Relaxed structures: Im-3m Li(110) on R3m NiS(11-20)

4 cells of Li(110) on 2 of NiS(11-20), with [1-11] along [1-102]; the film is strained by +3.6% and −3.6% in the plane and +0.4% along its normal. The learned potential PET-MAD placed the film on the substrate, for up to three pairs of terminations. DFT then relaxed up to 6 Å on each side of the interface, with the rest of the substrate held and the rest of the film rigid, and the same atoms of each slab alone.

The interface (Li20Ni18S18), relaxed in r2SCAN+rVV10:
56
Lattice="2.0784 5.4683 0 -6.2352 0 0 0 0 38.4" pbc="T T F"
S -5.127 0.676 7.116
S -2.009 0.676 7.116
Ni -1.524 4.707 7.749
Ni 1.593 4.707 7.749
S -3.1 3.534 8.669
S 0.018 3.534 8.669
Ni -3.238 1.38 8.872
Ni -0.121 1.38 8.872
Ni -4.148 4.801 10.214
Ni -1.03 4.801 10.214
S -4.776 0.946 10.435
S -1.658 0.946 10.435
S -3.71 3.654 12.018
S -0.593 3.654 12.018
Ni -5.199 2.014 12.365
Ni -2.082 2.014 12.365
S -3.71 0.894 13.612
S -0.593 0.894 13.612
Ni -2.082 4.174 13.612
Ni 1.036 4.174 13.612
Ni -5.199 2.014 14.858
Ni -2.082 2.014 14.858
S -0.545 3.697 15.179
S -3.719 3.622 15.252
S -4.79 0.612 16.601
S -1.605 1.208 16.919
Ni -0.83 4.952 16.944
Ni 1.818 4.857 17.295
Ni 0.26 1.838 17.84
Ni -3.475 1.714 17.891
S 0.02 3.793 18.605
S -3.218 3.624 18.811
Ni -1.606 4.803 19.673
Ni 1.489 4.729 19.88
Li -0.655 1.957 20.208
Li -3.854 1.969 20.424
S -2.171 0.336 21.061
S -5.281 0.238 21.156
Li -1.635 4.276 22.128
Li 1.389 4.354 22.27
Li -2.039 1.17 23.425
Li -5.144 1.157 23.459
Li -3.378 3.646 24.483
Li -0.291 3.623 24.512
Li -2.415 2.265 26.573
Li 0.702 2.265 26.573
Li -1.376 4.999 26.573
Li 1.741 4.999 26.573
Li -4.493 0.899 28.996
Li -1.376 0.899 28.996
Li -3.454 3.633 28.996
Li -0.337 3.633 28.996
Li -2.412 2.271 31.364
Li 0.705 2.271 31.364
Li -1.373 5.005 31.364
Li 1.745 5.005 31.364

The strained slab of Im-3m Li(110) alone (Li20), relaxed in r2SCAN+rVV10:
20
Lattice="2.0784 5.4683 0 -6.2352 0 0 0 0 23.04" pbc="T T F"
Li -2.453 2.261 6.732
Li 0.665 2.261 6.732
Li -1.413 4.996 6.732
Li 1.704 4.996 6.732
Li -4.531 0.892 9.099
Li -1.414 0.892 9.099
Li -3.492 3.626 9.099
Li -0.375 3.626 9.099
Li -2.455 2.255 11.517
Li 0.662 2.255 11.517
Li -1.416 4.989 11.517
Li 1.702 4.989 11.517
Li -4.533 0.889 13.939
Li -1.416 0.889 13.939
Li -3.494 3.623 13.939
Li -0.376 3.623 13.939
Li -2.452 2.261 16.308
Li 0.665 2.261 16.308
Li -1.413 4.995 16.308
Li 1.705 4.995 16.308

The interface (Li20Ni18S18), relaxed in r2SCAN+rVV10:
56
Lattice="2.0784 5.4683 0 -6.2352 0 0 0 0 38.4" pbc="T T F"
S -3.061 0.907 6.949
S 0.057 0.907 6.949
Ni -2.578 4.934 7.709
Ni 0.539 4.934 7.709
Ni -4.541 1.765 8.334
Ni -1.423 1.765 8.334
S -4.158 3.82 8.659
S -1.04 3.82 8.659
S -4.671 0.944 10.347
S -1.554 0.944 10.347
Ni -4.19 4.749 10.683
Ni -1.073 4.749 10.683
Ni -3.121 1.44 11.915
Ni -0.003 1.44 11.915
S -2.671 3.628 11.915
S 0.447 3.628 11.915
Ni -4.16 4.748 13.162
Ni -1.043 4.748 13.162
S -4.75 0.92 13.508
S -1.632 0.92 13.508
S -3.705 3.629 15.058
S -0.601 3.655 15.066
Ni -5.198 2.017 15.383
Ni -2.111 2.016 15.406
S -0.604 0.89 16.581
Ni -2.095 4.133 16.649
Ni 1.067 4.179 16.637
S -3.773 0.886 16.759
Ni -5.306 2.024 17.852
Ni -2.038 1.953 17.91
S -3.642 3.613 18.346
S -0.533 3.719 18.252
Ni -3.423 5.366 19.578
Ni -1.021 5.221 19.719
S -1.244 0.864 19.808
Li 0.358 2.674 20.343
Li -2.755 2.613 20.386
S -4.35 0.942 21.189
Li -0.355 0.159 21.872
Li -1.269 4.561 22.117
Li -4.346 2.118 23.297
Li -1.28 2.012 24.198
Li -3.017 4.804 24.427
Li 0.206 4.575 24.502
Li -3.198 0.476 26.715
Li -0.08 0.476 26.715
Li -2.159 3.21 26.715
Li 0.959 3.21 26.715
Li -4.237 1.844 29.138
Li -1.119 1.844 29.138
Li -3.197 4.578 29.138
Li -0.08 4.578 29.138
Li -3.195 0.482 31.506
Li -0.077 0.482 31.506
Li -2.156 3.216 31.506
Li 0.962 3.216 31.506

The interface (Li20Ni18S18), relaxed in r2SCAN+rVV10:
56
Lattice="2.0784 5.4683 0 -6.2352 0 0 0 0 38.4" pbc="T T F"
S -4.47 3.626 7.365
S -1.353 3.626 7.365
Ni -2.939 2.309 8.018
Ni 0.178 2.309 8.018
S -4.542 0.957 8.918
S -1.425 0.957 8.918
Ni -4.292 4.643 9.334
Ni -1.174 4.643 9.334
Ni -3.057 1.426 10.582
Ni 0.06 1.426 10.582
S -2.753 3.626 10.617
S 0.365 3.626 10.617
Ni -4.197 4.761 11.829
Ni -1.079 4.761 11.829
S -4.75 0.92 12.178
S -1.632 0.92 12.178
S -3.71 3.654 13.727
S -0.593 3.654 13.727
Ni -5.199 2.014 14.074
Ni -2.082 2.014 14.074
S -0.579 0.873 15.233
Ni -2.1 4.138 15.332
Ni 1.052 4.189 15.304
S -3.77 0.891 15.45
Ni -1.984 1.936 16.521
Ni -5.318 2.055 16.552
S -0.549 3.673 16.907
S -3.64 3.603 17.087
Ni -3.556 5.433 18.198
S -1.503 0.731 18.386
Ni -2.721 2.554 18.793
Ni -1.009 4.609 18.809
Ni -0.2 2.069 19.401
S -4.347 1.123 19.499
Li 1.738 5.209 20.56
S -0.144 3.8 20.797
Li -4.547 2.571 21.213
Li -1.934 2.534 21.366
Li -1.742 5.304 21.393
S -3.425 4.161 22.606
Li 0.495 3.821 23.202
Li -0.248 0.719 23.728
Li -3.137 2.259 24.035
Li -1.909 4.889 24.218
Li -5.394 0.427 26.48
Li -2.277 0.427 26.48
Li -4.355 3.161 26.48
Li -1.238 3.161 26.48
Li -3.316 1.795 28.903
Li -0.198 1.795 28.903
Li -2.276 4.529 28.903
Li 0.841 4.529 28.903
Li -5.391 0.433 31.271
Li -2.274 0.433 31.271
Li -4.352 3.167 31.271
Li -1.235 3.167 31.271
